Relaxed surfaces of Mg2ZrN2 (P-3m1)

Miller indices refer to the conventional cell with roughly a = 3.2 Å, c = 7.8 Å. A slab's termination, or an adsorbate's site, needn't be the most stable one. Unless it was free, the lattice is the bulk crystal's, which may come from another functional.

A (0001) slab with Mg2 beyond the crystal's formula (Mg4N2Zr), relaxed in r2SCAN+rVV10:
7
Lattice="3.1897 0 0 -1.5948 2.7623 0 0 0 25.3751" pbc="T T F"
Mg 0 1.842 7.456
Mg 1.595 0.921 10.179
N 0 1.842 11.387
Zr 0 0 12.688
N 1.595 0.921 13.988
Mg 0 1.842 15.196
Mg 1.595 0.921 17.919
